Relaxed structures from a DFT study of RhH adsorbed on Si-terminated MnP-type RhSi(011) (axes b < a < c)

They can include metastable forms and reference structures, such as a clean host or a free molecule. Learned potentials proposed many of the starting structures, and made any amorphous part.

A slab (HRh49Si48), relaxed in rev-vdW-DF2 with the first 48 atoms held:
98
Lattice="13.2151 0 0 -5.5688 11.9845 0 0 0 22.5" pbc="T T F"
Si 12.645 1.027 6
Si 5.431 1.414 6
Si 7.949 4.023 6
Si 0.735 4.41 6
Si 3.253 7.019 6
Si 9.255 7.406 6
Si -1.443 10.016 6
Si 4.559 10.403 6
Rh 10.353 0.718 6.726
Rh 1.421 2.201 6.726
Rh 5.657 3.714 6.726
Rh 9.94 5.197 6.726
Rh 0.961 6.71 6.726
Rh 5.244 8.194 6.726
Rh -3.735 9.707 6.726
Rh 0.548 11.19 6.726
Rh 3.475 0.243 6.992
Rh 7.711 1.756 6.992
Rh -1.221 3.239 6.992
Rh 3.015 4.752 6.992
Rh 7.298 6.235 6.992
Rh -1.681 7.748 6.992
Rh 2.602 9.231 6.992
Rh 6.838 10.744 6.992
Si 3.701 2.543 7.718
Si 9.702 2.93 7.718
Si -0.995 5.539 7.718
Si 5.006 5.926 7.718
Si 7.524 8.535 7.718
Si 0.31 8.922 7.718
Si 2.828 11.531 7.718
Si -4.386 11.918 7.718
Si 0.161 2.173 8.795
Si 6.162 2.559 8.795
Si 8.68 5.169 8.795
Si 1.466 5.556 8.795
Si 3.984 8.165 8.795
Si -3.23 8.552 8.795
Si -0.712 11.161 8.795
Si 5.289 11.548 8.795
Rh 6.848 0.35 9.521
Rh 11.084 1.863 9.521
Rh 2.152 3.346 9.521
Rh 6.388 4.859 9.521
Rh -2.544 6.343 9.521
Rh 1.692 7.856 9.521
Rh 5.975 9.339 9.521
Rh -3.004 10.852 9.521
Rh 4.223 1.395 9.737
Rh 8.449 2.926 9.733
Rh -0.474 4.395 9.729
Rh 3.745 5.916 9.73
Rh 8.044 7.378 9.746
Rh -0.951 8.909 9.739
Rh 3.352 10.382 9.735
Rh 7.573 11.906 9.735
Si 9.131 0.707 10.474
Si 1.93 1.081 10.486
Si 4.425 3.706 10.478
Si 10.462 4.078 10.507
Si -0.268 6.703 10.504
Si 5.746 7.074 10.501
Si 8.265 9.684 10.513
Si 1.061 10.069 10.485
Si 0.924 3.467 11.649
Si 6.984 3.773 11.63
Si 9.422 6.44 11.569
Si -2.373 9.819 11.641
Si 5.618 0.467 11.661
Si 11.713 0.799 11.659
Si 2.328 6.806 11.671
Si 4.756 9.447 11.67
Rh 7.709 1.56 12.245
Rh 3.32 0.189 12.277
Rh -1.379 3.174 12.271
Rh 3.025 4.594 12.259
Rh 7.134 6.126 12.312
Rh -1.682 7.609 12.257
Rh 2.447 9.161 12.275
Rh 6.85 10.573 12.262
Rh 0.718 1.187 12.507
Rh 5.015 2.645 12.5
Rh 9.166 4.104 12.475
Rh 0.331 5.624 12.504
Rh 4.56 7.173 12.536
Rh -0.148 10.174 12.502
Rh 4.156 11.627 12.493
Rh 8.879 8.723 12.662
Si 0.534 7.941 13.045
Si 1.85 11.337 13.05
Si 9.944 1.945 13.057
Si 2.712 2.368 13.052
Si 5.239 4.938 13.071
Si 6.568 8.347 13.082
Si -4.141 10.993 13.089
Si -1.868 5.259 13.284
Rh 9.538 6.416 13.872
H -3.474 8.039 14.274

A slab (HRh49Si48), relaxed in rev-vdW-DF2 with the first 48 atoms held:
98
Lattice="13.2151 0 0 -5.5688 11.9845 0 0 0 22.5" pbc="T T F"
Si 12.645 1.027 6
Si 5.431 1.414 6
Si 7.949 4.023 6
Si 0.735 4.41 6
Si 3.253 7.019 6
Si 9.255 7.406 6
Si -1.443 10.016 6
Si 4.559 10.403 6
Rh 10.353 0.718 6.726
Rh 1.421 2.201 6.726
Rh 5.657 3.714 6.726
Rh 9.94 5.197 6.726
Rh 0.961 6.71 6.726
Rh 5.244 8.194 6.726
Rh -3.735 9.707 6.726
Rh 0.548 11.19 6.726
Rh 3.475 0.243 6.992
Rh 7.711 1.756 6.992
Rh -1.221 3.239 6.992
Rh 3.015 4.752 6.992
Rh 7.298 6.235 6.992
Rh -1.681 7.748 6.992
Rh 2.602 9.231 6.992
Rh 6.838 10.744 6.992
Si 3.701 2.543 7.718
Si 9.702 2.93 7.718
Si -0.995 5.539 7.718
Si 5.006 5.926 7.718
Si 7.524 8.535 7.718
Si 0.31 8.922 7.718
Si 2.828 11.531 7.718
Si -4.386 11.918 7.718
Si 0.161 2.173 8.795
Si 6.162 2.559 8.795
Si 8.68 5.169 8.795
Si 1.466 5.556 8.795
Si 3.984 8.165 8.795
Si -3.23 8.552 8.795
Si -0.712 11.161 8.795
Si 5.289 11.548 8.795
Rh 6.848 0.35 9.521
Rh 11.084 1.863 9.521
Rh 2.152 3.346 9.521
Rh 6.388 4.859 9.521
Rh -2.544 6.343 9.521
Rh 1.692 7.856 9.521
Rh 5.975 9.339 9.521
Rh -3.004 10.852 9.521
Rh -0.473 4.392 9.732
Rh 3.749 5.918 9.73
Rh 8.045 7.386 9.731
Rh -0.95 8.911 9.738
Rh 3.349 10.383 9.727
Rh 7.567 11.906 9.736
Rh 4.236 1.419 9.755
Rh 8.434 2.901 9.75
Si 9.129 0.693 10.502
Si 1.925 1.088 10.473
Si 4.421 3.729 10.504
Si 10.447 4.081 10.494
Si -0.269 6.698 10.485
Si 5.751 7.083 10.495
Si 8.246 9.696 10.49
Si 1.063 10.062 10.475
Si 5.611 0.4 11.617
Si 7.04 3.808 11.578
Si 11.708 0.803 11.669
Si 0.933 3.462 11.665
Si 9.455 6.471 11.654
Si 2.313 6.779 11.652
Si 4.754 9.473 11.666
Si -2.385 9.777 11.661
Rh 3.301 0.147 12.24
Rh -1.371 3.168 12.264
Rh 3.039 4.579 12.278
Rh 7.162 6.189 12.252
Rh -1.671 7.576 12.273
Rh 2.453 9.152 12.252
Rh 6.839 10.577 12.28
Rh 7.657 1.558 12.372
Rh 0.725 1.175 12.498
Rh 5.011 2.534 12.451
Rh 0.328 5.631 12.502
Rh 4.523 7.171 12.499
Rh 8.847 8.643 12.51
Rh -0.15 10.142 12.5
Rh 4.144 11.649 12.537
Rh 9.281 4.204 12.575
Si 9.951 1.97 13.075
Si 2.73 2.34 13.052
Si -1.965 5.357 13.076
Si 0.562 7.932 13.056
Si 6.533 8.331 13.055
Si -4.149 10.942 13.056
Si 1.851 11.287 13.072
Si 5.137 5.028 13.273
Rh 6.902 3.813 13.905
H 6.812 2.095 13.962

A slab (HRh49Si48), relaxed in rev-vdW-DF2 with the first 48 atoms held:
98
Lattice="13.2151 0 0 -5.5688 11.9845 0 0 0 22.5" pbc="T T F"
Si 12.645 1.027 6
Si 5.431 1.414 6
Si 7.949 4.023 6
Si 0.735 4.41 6
Si 3.253 7.019 6
Si 9.255 7.406 6
Si -1.443 10.016 6
Si 4.559 10.403 6
Rh 10.353 0.718 6.726
Rh 1.421 2.201 6.726
Rh 5.657 3.714 6.726
Rh 9.94 5.197 6.726
Rh 0.961 6.71 6.726
Rh 5.244 8.194 6.726
Rh -3.735 9.707 6.726
Rh 0.548 11.19 6.726
Rh 3.475 0.243 6.992
Rh 7.711 1.756 6.992
Rh -1.221 3.239 6.992
Rh 3.015 4.752 6.992
Rh 7.298 6.235 6.992
Rh -1.681 7.748 6.992
Rh 2.602 9.231 6.992
Rh 6.838 10.744 6.992
Si 3.701 2.543 7.718
Si 9.702 2.93 7.718
Si -0.995 5.539 7.718
Si 5.006 5.926 7.718
Si 7.524 8.535 7.718
Si 0.31 8.922 7.718
Si 2.828 11.531 7.718
Si -4.386 11.918 7.718
Si 0.161 2.173 8.795
Si 6.162 2.559 8.795
Si 8.68 5.169 8.795
Si 1.466 5.556 8.795
Si 3.984 8.165 8.795
Si -3.23 8.552 8.795
Si -0.712 11.161 8.795
Si 5.289 11.548 8.795
Rh 6.848 0.35 9.521
Rh 11.084 1.863 9.521
Rh 2.152 3.346 9.521
Rh 6.388 4.859 9.521
Rh -2.544 6.343 9.521
Rh 1.692 7.856 9.521
Rh 5.975 9.339 9.521
Rh -3.004 10.852 9.521
Rh 4.226 1.407 9.746
Rh 8.442 2.92 9.737
Rh -0.472 4.393 9.734
Rh 3.742 5.917 9.728
Rh 8.05 7.386 9.714
Rh -0.952 8.912 9.738
Rh 3.352 10.384 9.731
Rh 7.566 11.901 9.747
Si 5.754 7.1 10.428
Si 9.126 0.706 10.482
Si 1.93 1.082 10.486
Si 4.426 3.712 10.507
Si 10.452 4.076 10.479
Si -0.276 6.702 10.489
Si 8.233 9.695 10.499
Si 1.056 10.075 10.48
Si 9.473 6.466 11.62
Si 2.283 6.772 11.646
Si 5.611 0.48 11.673
Si 11.707 0.772 11.674
Si 0.915 3.457 11.668
Si 6.98 3.779 11.659
Si 4.761 9.422 11.681
Si -2.388 9.787 11.668
Rh 7.188 6.126 12.138
Rh 2.44 9.154 12.248
Rh 3.314 0.174 12.275
Rh 7.71 1.579 12.265
Rh -1.386 3.158 12.261
Rh 3.003 4.561 12.271
Rh -1.684 7.581 12.285
Rh 6.819 10.535 12.314
Rh 4.501 7.107 12.385
Rh 0.713 1.158 12.505
Rh 5.029 2.672 12.542
Rh 9.234 4.162 12.499
Rh 0.308 5.637 12.51
Rh 8.826 8.622 12.497
Rh -0.158 10.159 12.499
Rh 4.142 11.618 12.498
Si 9.935 1.945 13.04
Si -1.991 5.337 13.048
Si 0.547 7.948 13.049
Si 1.838 11.33 13.037
Si 2.705 2.345 13.053
Si -4.159 10.925 13.058
Si 5.193 4.986 13.217
Si 6.491 8.267 13.174
H 7.617 5.826 13.942
Rh 6.263 6.449 14.67

A slab (HRh49Si48), relaxed in rev-vdW-DF2 with the first 48 atoms held:
98
Lattice="13.2151 0 0 -5.5688 11.9845 0 0 0 22.5" pbc="T T F"
Si 12.645 1.027 6
Si 5.431 1.414 6
Si 7.949 4.023 6
Si 0.735 4.41 6
Si 3.253 7.019 6
Si 9.255 7.406 6
Si -1.443 10.016 6
Si 4.559 10.403 6
Rh 10.353 0.718 6.726
Rh 1.421 2.201 6.726
Rh 5.657 3.714 6.726
Rh 9.94 5.197 6.726
Rh 0.961 6.71 6.726
Rh 5.244 8.194 6.726
Rh -3.735 9.707 6.726
Rh 0.548 11.19 6.726
Rh 3.475 0.243 6.992
Rh 7.711 1.756 6.992
Rh -1.221 3.239 6.992
Rh 3.015 4.752 6.992
Rh 7.298 6.235 6.992
Rh -1.681 7.748 6.992
Rh 2.602 9.231 6.992
Rh 6.838 10.744 6.992
Si 3.701 2.543 7.718
Si 9.702 2.93 7.718
Si -0.995 5.539 7.718
Si 5.006 5.926 7.718
Si 7.524 8.535 7.718
Si 0.31 8.922 7.718
Si 2.828 11.531 7.718
Si -4.386 11.918 7.718
Si 0.161 2.173 8.795
Si 6.162 2.559 8.795
Si 8.68 5.169 8.795
Si 1.466 5.556 8.795
Si 3.984 8.165 8.795
Si -3.23 8.552 8.795
Si -0.712 11.161 8.795
Si 5.289 11.548 8.795
Rh 6.848 0.35 9.521
Rh 11.084 1.863 9.521
Rh 2.152 3.346 9.521
Rh 6.388 4.859 9.521
Rh -2.544 6.343 9.521
Rh 1.692 7.856 9.521
Rh 5.975 9.339 9.521
Rh -3.004 10.852 9.521
Rh 4.222 1.394 9.738
Rh -0.472 4.395 9.728
Rh 3.744 5.915 9.728
Rh 8.038 7.378 9.729
Rh -0.951 8.912 9.728
Rh 3.35 10.382 9.735
Rh 7.57 11.908 9.731
Rh 8.463 2.946 9.768
Si 9.132 0.704 10.476
Si 1.928 1.08 10.485
Si 4.417 3.704 10.474
Si 10.475 4.082 10.51
Si -0.259 6.702 10.494
Si 5.739 7.079 10.494
Si 8.255 9.692 10.498
Si 1.058 10.065 10.492
Si 6.955 3.75 11.62
Si 9.441 6.498 11.574
Si 5.611 0.457 11.661
Si 11.701 0.804 11.665
Si 0.913 3.456 11.652
Si 2.328 6.805 11.668
Si 4.753 9.456 11.676
Si -2.378 9.805 11.657
Rh 7.696 1.548 12.245
Rh -1.67 7.61 12.239
Rh 3.314 0.179 12.275
Rh -1.392 3.188 12.276
Rh 3.013 4.583 12.252
Rh 7.125 6.12 12.273
Rh 2.449 9.16 12.281
Rh 6.841 10.576 12.262
Rh 0.708 1.175 12.503
Rh 5.005 2.64 12.501
Rh 9.116 4.104 12.471
Rh 0.34 5.624 12.496
Rh 4.555 7.169 12.533
Rh -0.151 10.167 12.512
Rh 4.149 11.636 12.499
Rh 8.856 8.681 12.586
Si 9.931 1.958 13.062
Si 2.698 2.356 13.055
Si 5.213 4.942 13.057
Si 0.535 7.936 13.05
Si 6.561 8.339 13.074
Si -4.145 10.961 13.076
Si 1.844 11.331 13.058
Si -1.849 5.28 13.288
Rh 9.498 6.316 13.887
H 8.692 4.945 14.315
